Relaxed structures from a DFT study of these cases:
- the reaction La* + F* + HI(g) → LaI* + HF(g) at a top La atom (originally bonded to 9 F) on LaF3(0001)
- the reaction LaI* + 2 F* → La vacancy + LaF2I(g) at a top La atom (originally bonded to 9 F) on LaF3(0001)
- the reaction La* + 3 F* → La vacancy + LaF3(g) at a top La atom (originally bonded to 9 F) on LaF3(0001)
- the reaction La* + 3 F* + HI(g) → La vacancy + LaF2I(g) + HF(g) at a top La atom (originally bonded to 9 F) on LaF3(0001)
- the etch reaction LaF3(s) + HI(g) → LaF2I(g) + HF(g) of bulk LaF3 (P-3c1)
- the reaction La* + F* + SiI4(g) → LaI* + SiFI3(g) at a top La atom (originally bonded to 9 F) on LaF3(0001)
- the reaction La* + 3 F* + SiI4(g) → La vacancy + LaF2I(g) + SiFI3(g) at a top La atom (originally bonded to 9 F) on LaF3(0001)
- a top La atom (originally bonded to 9 F) carrying 1 I (the surface has 1 F fewer) on LaF3(0001)

They can include metastable forms and reference structures, such as a clean host or a free molecule. Learned potentials proposed many of the starting structures, and made any amorphous part.

A slab (80 F, 1 I and 27 La atoms), relaxed in r2SCAN+rVV10 with the first 24 atoms held:
108
Lattice="12.3864 0 0 6.1932 10.727 0 0 0 30" pbc="T T F"
F 9.851 0.834 6.003
F 6.738 0.966 6.004
F 1.99 1.778 6.003
F 3.66 4.408 6.004
F 12.938 4.535 6
F 8.18 5.353 6.004
F 9.845 7.982 6
F 6.738 8.114 6.003
F 14.376 8.937 6
F 10.323 3.577 6.57
F 16.513 7.152 6.57
F 10.322 10.725 6.57
F 0 0 7.025
F 6.193 3.575 7.03
F 12.386 7.151 7.018
La 8.314 2.275 7.205
La 4.007 2.389 7.205
La 12.455 2.486 7.204
La 14.505 5.848 7.205
La 10.198 5.968 7.205
La 6.259 6.062 7.205
La 8.312 9.424 7.204
La 16.392 9.543 7.204
La 12.455 9.638 7.205
F 14.446 3.572 8.014
F 8.255 7.158 8.015
F 14.456 10.723 8.008
F 2.278 0.896 8.403
F 5.846 1.164 8.43
F 10.465 1.521 8.409
F 8.457 4.474 8.408
F 12.022 4.72 8.418
F 4.278 5.085 8.396
F 14.664 8.058 8.406
F 5.839 8.311 8.413
F 10.466 8.672 8.415
F 8.136 2.12 9.617
F 12.646 2.328 9.609
F 3.97 2.617 9.607
F 14.306 5.715 9.583
F 6.469 5.97 9.605
F 10.166 6.202 9.597
F 8.096 9.329 9.635
F 12.685 9.546 9.608
F 16.403 9.79 9.62
F 4.156 0 10.37
F 10.307 3.584 10.394
F 4.122 7.14 10.353
La 2.12 1.194 10.828
La 10.292 1.23 10.843
F 6.183 3.57 10.791
La 12.381 4.728 10.842
La 4.081 4.784 10.803
La 8.285 4.79 10.828
F 12.383 7.16 10.823
La 6.17 8.285 10.843
La 10.286 8.368 10.836
La 14.49 8.356 10.823
La 6.212 1.148 10.878
F 6.197 10.713 11.002
F 14.431 3.556 11.218
F 8.252 7.178 11.252
F 14.47 10.712 11.316
F 14.577 6.184 12.017
F 4.27 2.089 12.089
F 12.069 2.469 12.069
F 8.353 2.606 12.087
F 10.468 5.735 12.052
F 5.887 5.953 12.074
F 16.596 9.194 12.078
F 12.099 9.559 12.069
F 8.546 9.805 12.122
F 3.711 4.43 13.155
F 8.156 5.256 13.176
F 10.22 0.887 13.264
F 1.882 1.534 13.253
F 12.679 4.783 13.29
F 10.228 8.083 13.291
F 6.556 8.362 13.271
F 14.255 8.488 13.271
F 6.571 1.041 13.364
F 10.235 3.57 13.682
F 4.184 7.069 13.697
F 4.208 0.095 13.882
F 6.166 3.569 14.208
La 14.572 5.974 14.427
La 8.332 2.323 14.513
La 3.962 2.435 14.484
La 12.239 2.459 14.472
La 10.247 5.841 14.458
La 6.226 6.009 14.494
La 16.534 9.353 14.468
La 12.341 9.526 14.462
La 8.42 9.599 14.513
F 6.198 10.703 14.741
F 12.384 7.102 14.759
F 14.525 10.587 14.976
F 14.326 3.616 15.112
F 8.3 7.214 15.095
F 4.254 5.058 15.536
F 8.445 4.497 15.558
F 2.459 0.922 15.678
F 10.342 1.768 15.701
F 11.68 4.46 15.702
F 15.004 7.914 15.689
F 5.669 8.019 15.706
F 10.411 8.933 15.71
I 5.99 1.314 16.837

A slab (80 F, 1 I and 27 La atoms), relaxed in r2SCAN+rVV10 with the first 24 atoms held:
108
Lattice="12.3864 0 0 6.1932 10.727 0 0 0 30" pbc="T T F"
F 9.851 0.834 6.003
F 6.738 0.966 6.004
F 1.99 1.778 6.003
F 3.66 4.408 6.004
F 12.938 4.535 6
F 8.18 5.353 6.004
F 9.845 7.982 6
F 6.738 8.114 6.003
F 14.376 8.937 6
F 10.323 3.577 6.57
F 16.513 7.152 6.57
F 10.322 10.725 6.57
F 0 0 7.025
F 6.193 3.575 7.03
F 12.386 7.151 7.018
La 8.314 2.275 7.205
La 4.007 2.389 7.205
La 12.455 2.486 7.204
La 14.505 5.848 7.205
La 10.198 5.968 7.205
La 6.259 6.062 7.205
La 8.312 9.424 7.204
La 16.392 9.543 7.204
La 12.455 9.638 7.205
F 8.253 0.002 8.003
F 2.066 3.578 8.007
F 8.257 7.149 8.006
F 2.247 0.894 8.399
F 5.842 1.166 8.44
F 10.479 1.507 8.402
F 8.47 4.463 8.431
F 12.028 4.747 8.406
F 4.281 5.095 8.412
F 14.634 8.051 8.388
F 5.849 8.329 8.397
F 10.489 8.652 8.407
F 8.169 2.116 9.631
F 12.64 2.45 9.604
F 3.947 2.603 9.603
F 14.331 5.736 9.607
F 6.473 5.998 9.607
F 10.174 6.168 9.625
F 8.191 9.266 9.617
F 12.653 9.56 9.635
F 16.314 9.736 9.593
F 4.127 0.011 10.444
F 4.147 7.156 10.416
F 10.31 3.553 10.514
F 6.203 10.709 10.548
F 6.18 3.574 10.673
La 2.075 1.228 10.804
La 10.3 1.171 10.818
La 12.381 4.737 10.832
La 4.087 4.783 10.821
F 12.388 7.162 10.758
La 6.223 8.303 10.799
La 10.29 8.362 10.839
La 14.49 8.352 10.803
La 6.217 1.15 10.877
La 8.277 4.783 10.868
F 2.074 3.584 11.182
F 8.262 7.14 11.22
F 14.441 10.721 11.248
F 4.365 2.142 12.092
F 12.129 2.201 12.084
F 8.22 2.672 12.143
F 10.524 5.714 12.12
F 5.886 5.876 12.087
F 14.605 6.247 12.084
F 16.78 9.363 12.053
F 8.33 9.891 12.121
F 12.017 9.544 12.151
F 9.905 0.925 13.189
F 2.066 1.712 13.194
F 12.956 4.473 13.162
F 6.646 8.143 13.187
F 9.841 8.05 13.211
F 14.404 8.871 13.152
F 3.84 4.475 13.276
F 8.159 5.19 13.304
F 6.46 1.09 13.487
F 10.409 3.568 13.806
F 16.468 7.233 13.8
F 12.409 7.091 13.938
F 10.322 10.649 14.129
F 18.561 10.716 14.084
La 16.443 9.556 14.426
La 4.071 2.314 14.453
La 8.4 2.398 14.537
La 12.459 2.44 14.479
F 6.184 3.63 14.489
La 14.49 5.893 14.483
La 10.26 5.952 14.524
La 6.102 6.087 14.473
La 12.456 9.448 14.53
La 8.248 9.459 14.494
F 8.304 0.001 15.146
F 2.158 3.551 15.23
F 8.179 7.129 15.243
F 12.15 4.843 15.542
F 2.035 0.85 15.575
F 10.563 1.523 15.593
F 14.411 8.037 15.554
F 10.662 8.285 15.603
F 5.795 8.404 15.582
F 8.799 4.382 15.73
F 4.205 5.432 15.697
I 5.821 1.173 16.956

A molecule (2 F, 1 I and 1 La atoms), relaxed in r2SCAN+rVV10:
4
pbc="F F F"
La 0.395 -0.195 -0.084
F -0.416 -2.1 0.079
F 1.218 0.484 1.697
I -1.197 1.811 -1.692
